Relaxed structures from a DFT study of TiF4 adsorbed on bare Ru(0001)

They can include metastable forms and reference structures, such as a clean host or a free molecule. Learned potentials proposed many of the starting structures, and made any amorphous part.

A slab (F4Ru64Ti), relaxed in r2SCAN+rVV10 with the first 32 atoms held:
69
Lattice="10.788 0 0 -5.394 9.3427 0 0 0 23" pbc="T T F"
Ru 0 1.557 5
Ru 2.697 1.557 5
Ru 5.394 1.557 5
Ru 8.091 1.557 5
Ru -1.349 3.893 5
Ru 1.349 3.893 5
Ru 4.045 3.893 5
Ru 6.743 3.893 5
Ru -2.697 6.229 5
Ru 0 6.229 5
Ru 2.697 6.229 5
Ru 5.394 6.229 5
Ru -4.045 8.564 5
Ru -1.349 8.564 5
Ru 1.349 8.564 5
Ru 4.045 8.564 5
Ru 1.349 0.779 7.126
Ru 4.045 0.779 7.126
Ru 6.743 0.779 7.126
Ru 9.44 0.779 7.126
Ru 0 3.114 7.126
Ru 2.697 3.114 7.126
Ru 5.394 3.114 7.126
Ru 8.091 3.114 7.126
Ru -1.349 5.45 7.126
Ru 1.349 5.45 7.126
Ru 4.045 5.45 7.126
Ru 6.743 5.45 7.126
Ru -2.697 7.786 7.126
Ru 0 7.786 7.126
Ru 2.697 7.786 7.126
Ru 5.394 7.786 7.126
Ru 8.101 1.551 9.246
Ru -1.335 3.89 9.234
Ru 6.74 3.891 9.202
Ru -2.687 6.221 9.25
Ru 5.405 6.228 9.25
Ru 4.053 8.544 9.237
Ru -4.036 8.562 9.244
Ru -1.335 8.557 9.248
Ru 2.709 1.549 9.256
Ru 5.408 1.549 9.258
Ru 0.014 1.558 9.257
Ru 1.362 3.885 9.258
Ru 4.045 3.887 9.255
Ru 0.012 6.226 9.252
Ru 2.7 6.224 9.261
Ru 1.354 8.566 9.26
Ru 9.483 0.718 11.29
Ru 1.389 0.766 11.287
Ru 4.04 0.773 11.296
Ru -0.003 3.124 11.343
Ru 2.717 3.106 11.296
Ru 5.388 3.128 11.286
Ru 8.079 3.159 11.276
Ru 6.752 5.435 11.293
Ru -1.355 5.47 11.294
Ru 1.362 5.456 11.296
Ru 4.054 5.453 11.295
Ru 2.695 7.741 11.291
Ru -2.693 7.786 11.297
Ru -0.001 7.769 11.3
Ru 5.409 7.752 11.285
Ru 6.745 0.795 11.35
F 9.507 0.673 13.423
F 7.017 1.159 13.489
F -0.444 3.064 13.484
Ti 8.558 2.325 13.556
F 7.96 3.37 14.845

A slab (F4Ru64Ti), relaxed in rev-vdW-DF2 with the first 32 atoms held:
69
Lattice="10.8452 0 0 -5.4226 9.3922 0 0 0 23.1219" pbc="T T F"
Ru 0 1.565 5.027
Ru 2.711 1.565 5.027
Ru 5.423 1.565 5.027
Ru 8.134 1.565 5.027
Ru -1.356 3.914 5.027
Ru 1.356 3.914 5.027
Ru 4.066 3.914 5.027
Ru 6.779 3.914 5.027
Ru -2.711 6.262 5.027
Ru 0 6.262 5.027
Ru 2.711 6.262 5.027
Ru 5.423 6.262 5.027
Ru -4.066 8.609 5.027
Ru -1.356 8.609 5.027
Ru 1.356 8.609 5.027
Ru 4.066 8.609 5.027
Ru 1.356 0.783 7.164
Ru 4.066 0.783 7.164
Ru 6.779 0.783 7.164
Ru 9.49 0.783 7.164
Ru 0 3.131 7.164
Ru 2.711 3.131 7.164
Ru 5.423 3.131 7.164
Ru 8.134 3.131 7.164
Ru -1.356 5.479 7.164
Ru 1.356 5.479 7.164
Ru 4.066 5.479 7.164
Ru 6.779 5.479 7.164
Ru -2.711 7.827 7.164
Ru 0 7.827 7.164
Ru 2.711 7.827 7.164
Ru 5.423 7.827 7.164
Ru 0.014 1.565 9.308
Ru 2.717 1.565 9.305
Ru 5.428 1.556 9.308
Ru 8.13 1.568 9.285
Ru -1.345 3.909 9.291
Ru 1.361 3.913 9.302
Ru 4.069 3.903 9.3
Ru 6.79 3.908 9.297
Ru 5.424 6.247 9.253
Ru -2.707 6.261 9.296
Ru 0.008 6.261 9.294
Ru 2.718 6.264 9.305
Ru -4.058 8.609 9.281
Ru -1.344 8.606 9.301
Ru 1.367 8.599 9.309
Ru 4.074 8.609 9.296
Ru 0.013 3.171 11.349
Ru 8.118 3.153 11.345
Ru 4.078 5.456 11.346
Ru 5.458 7.785 11.342
Ru 1.366 0.765 11.402
Ru 4.081 0.781 11.355
Ru 6.747 0.795 11.351
Ru 9.464 0.846 11.356
Ru 2.721 3.145 11.356
Ru 5.432 3.129 11.356
Ru -1.352 5.48 11.357
Ru 1.351 5.47 11.358
Ru 6.775 5.488 11.351
Ru -2.697 7.803 11.354
Ru -0.01 7.827 11.359
Ru 2.726 7.815 11.41
F 9.431 0.887 13.508
F 1.096 0.41 13.559
F 3.185 7.855 13.563
Ti 4.97 8.625 13.636
F 5.59 7.569 14.921

A slab (F4Ru64Ti), relaxed in vdW-DF2 with the first 32 atoms held:
69
Lattice="11.1785 0 0 -5.5893 9.6809 0 0 0 23.8326" pbc="T T F"
Ru 0 1.613 5.181
Ru 2.795 1.613 5.181
Ru 5.589 1.613 5.181
Ru 8.384 1.613 5.181
Ru -1.398 4.034 5.181
Ru 1.398 4.034 5.181
Ru 4.191 4.034 5.181
Ru 6.987 4.034 5.181
Ru -2.795 6.455 5.181
Ru 0 6.455 5.181
Ru 2.795 6.455 5.181
Ru 5.589 6.455 5.181
Ru -4.191 8.874 5.181
Ru -1.398 8.874 5.181
Ru 1.398 8.874 5.181
Ru 4.191 8.874 5.181
Ru 1.398 0.807 7.384
Ru 4.191 0.807 7.384
Ru 6.987 0.807 7.384
Ru 9.782 0.807 7.384
Ru 0 3.227 7.384
Ru 2.795 3.227 7.384
Ru 5.589 3.227 7.384
Ru 8.384 3.227 7.384
Ru -1.398 5.647 7.384
Ru 1.398 5.647 7.384
Ru 4.191 5.647 7.384
Ru 6.987 5.647 7.384
Ru -2.795 8.068 7.384
Ru 0 8.068 7.384
Ru 2.795 8.068 7.384
Ru 5.589 8.068 7.384
Ru 5.59 6.441 9.535
Ru 0.014 1.613 9.596
Ru 2.798 1.615 9.592
Ru 5.594 1.603 9.593
Ru 8.378 1.618 9.571
Ru -1.388 4.029 9.576
Ru 1.403 4.034 9.587
Ru 4.193 4.022 9.585
Ru 6.998 4.029 9.583
Ru -2.791 6.454 9.581
Ru 0.007 6.455 9.579
Ru 2.801 6.458 9.591
Ru -4.186 8.873 9.568
Ru -1.385 8.872 9.586
Ru 1.409 8.862 9.597
Ru 4.201 8.873 9.586
Ru 1.415 0.791 11.745
Ru 4.208 0.807 11.7
Ru 6.952 0.821 11.696
Ru 9.752 0.879 11.699
Ru 2.804 3.245 11.703
Ru 5.599 3.224 11.702
Ru 0.014 3.27 11.695
Ru 8.365 3.253 11.692
Ru -1.394 5.647 11.703
Ru 1.391 5.638 11.703
Ru 4.203 5.62 11.688
Ru 6.981 5.662 11.696
Ru -2.778 8.038 11.697
Ru 5.627 8.028 11.707
Ru -0.012 8.069 11.707
Ru 2.805 8.049 11.754
F 9.741 0.879 13.926
F 1.12 0.367 13.975
F 3.341 8.077 13.977
Ti 5.129 8.887 14.079
F 5.772 7.789 15.361
